Relaxed structures from a DFT study of the Li adatom on Al/Li-terminated L12 Al3Li(110)

They can include metastable forms and reference structures, such as a clean host or a free molecule. Learned potentials proposed many of the starting structures, and made any amorphous part.

A slab (Al60Li25), relaxed in r2SCAN with the first 36 atoms held:
85
Lattice="12.0029 0 0 0 11.3165 0 0 0 23" pbc="T T F"
Al 0 0 6.5
Al 4.001 0 6.5
Al 8.002 0 6.5
Li 0 2.829 6.5
Li 4.001 2.829 6.5
Li 8.002 2.829 6.5
Al 0 5.658 6.5
Al 4.001 5.658 6.5
Al 8.002 5.658 6.5
Li 0 8.487 6.5
Li 4.001 8.487 6.5
Li 8.002 8.487 6.5
Al 2.001 1.415 7.915
Al 6.002 1.415 7.915
Al 10.002 1.415 7.915
Al 2.001 4.244 7.915
Al 6.002 4.244 7.915
Al 10.002 4.244 7.915
Al 2.001 7.073 7.915
Al 6.002 7.073 7.915
Al 10.002 7.073 7.915
Al 2.001 9.902 7.915
Al 6.002 9.902 7.915
Al 10.002 9.902 7.915
Li 0 0 9.329
Li 4.001 0 9.329
Li 8.002 0 9.329
Al 0 2.829 9.329
Al 4.001 2.829 9.329
Al 8.002 2.829 9.329
Li 0 5.658 9.329
Li 4.001 5.658 9.329
Li 8.002 5.658 9.329
Al 0 8.487 9.329
Al 4.001 8.487 9.329
Al 8.002 8.487 9.329
Al 2.001 1.434 10.739
Al 5.997 1.433 10.736
Al 10.007 1.433 10.735
Al 5.997 4.233 10.737
Al 10.007 4.233 10.737
Al 5.997 7.083 10.737
Al 10.007 7.083 10.737
Al 2.001 9.883 10.739
Al 5.997 9.883 10.736
Al 10.007 9.883 10.736
Al 2.001 4.229 10.752
Al 2.001 7.088 10.752
Al 0.002 0 12.121
Al 3.999 0 12.121
Al 8.002 0 12.117
Li 0.008 2.833 12.134
Li 3.993 2.833 12.135
Li 8.002 2.817 12.102
Al 0.007 5.658 12.127
Al 3.994 5.658 12.127
Al 8.002 5.658 12.111
Li 0.008 8.484 12.134
Li 3.993 8.484 12.135
Li 8.002 8.499 12.102
Al 2 1.429 13.595
Al 6.01 1.418 13.58
Al 9.994 1.418 13.58
Al 2 4.248 13.642
Al 6.044 4.211 13.561
Al 9.96 4.211 13.561
Al 2 7.068 13.642
Al 6.044 7.105 13.561
Al 9.96 7.105 13.561
Al 2.001 9.887 13.595
Al 6.01 9.899 13.58
Al 9.994 9.899 13.58
Al 4.146 5.658 14.844
Al 11.858 5.658 14.844
Al 4.005 0 14.871
Al 8.002 0 14.875
Al 11.999 0 14.871
Al 8.002 5.658 14.879
Li 4.024 2.836 15.214
Li 8.002 2.821 15.231
Li 11.979 2.835 15.215
Li 4.024 8.481 15.214
Li 8.002 8.495 15.231
Li 11.979 8.48 15.215
Li 2 5.658 16.319

A slab (Al60Li25), relaxed in r2SCAN with the first 36 atoms held:
85
Lattice="12.0029 0 0 0 11.3165 0 0 0 23" pbc="T T F"
Al 0 0 6.5
Al 4.001 0 6.5
Al 8.002 0 6.5
Li 0 2.829 6.5
Li 4.001 2.829 6.5
Li 8.002 2.829 6.5
Al 0 5.658 6.5
Al 4.001 5.658 6.5
Al 8.002 5.658 6.5
Li 0 8.487 6.5
Li 4.001 8.487 6.5
Li 8.002 8.487 6.5
Al 2.001 1.415 7.915
Al 6.002 1.415 7.915
Al 10.002 1.415 7.915
Al 2.001 4.244 7.915
Al 6.002 4.244 7.915
Al 10.002 4.244 7.915
Al 2.001 7.073 7.915
Al 6.002 7.073 7.915
Al 10.002 7.073 7.915
Al 2.001 9.902 7.915
Al 6.002 9.902 7.915
Al 10.002 9.902 7.915
Li 0 0 9.329
Li 4.001 0 9.329
Li 8.002 0 9.329
Al 0 2.829 9.329
Al 4.001 2.829 9.329
Al 8.002 2.829 9.329
Li 0 5.658 9.329
Li 4.001 5.658 9.329
Li 8.002 5.658 9.329
Al 0 8.487 9.329
Al 4.001 8.487 9.329
Al 8.002 8.487 9.329
Al 1.999 1.43 10.727
Al 6.001 1.414 10.724
Al 10.004 1.43 10.727
Al 2 4.229 10.727
Al 6.002 4.245 10.724
Al 10.003 4.228 10.727
Al 6.001 7.098 10.738
Al 6.001 9.877 10.738
Al 1.99 7.09 10.758
Al 10.014 7.09 10.758
Al 1.989 9.885 10.758
Al 10.014 9.885 10.758
Al 0 0.014 12.148
Li 4.028 2.83 12.068
Li 7.975 2.83 12.068
Al 0 5.646 12.148
Al 4.001 5.68 12.124
Al 8.002 5.68 12.124
Li 0 8.488 12.131
Li 3.99 8.488 12.141
Li 8.013 8.488 12.141
Al 4.001 11.296 12.125
Al 8.002 11.296 12.124
Li 0 2.83 12.209
Al 2.083 1.429 13.519
Al 6.002 1.386 13.522
Al 9.919 1.428 13.519
Al 2.083 4.232 13.52
Al 9.92 4.232 13.518
Al 6.002 4.274 13.523
Al 1.956 7.061 13.642
Al 6.001 7.096 13.608
Al 10.047 7.061 13.642
Al 1.956 9.917 13.642
Al 6.001 9.88 13.608
Al 10.047 9.917 13.641
Al 3.997 0.009 14.895
Al 8.005 0.008 14.894
Al 0 0.248 14.907
Al -0.001 5.416 14.907
Al 3.997 5.652 14.894
Al 8.007 5.652 14.894
Li 4.236 2.83 15.111
Li 7.771 2.83 15.112
Li 3.974 8.489 15.238
Li 8.028 8.489 15.238
Li 0 8.489 15.258
Li 1.383 2.832 15.762
Li 10.627 2.832 15.758
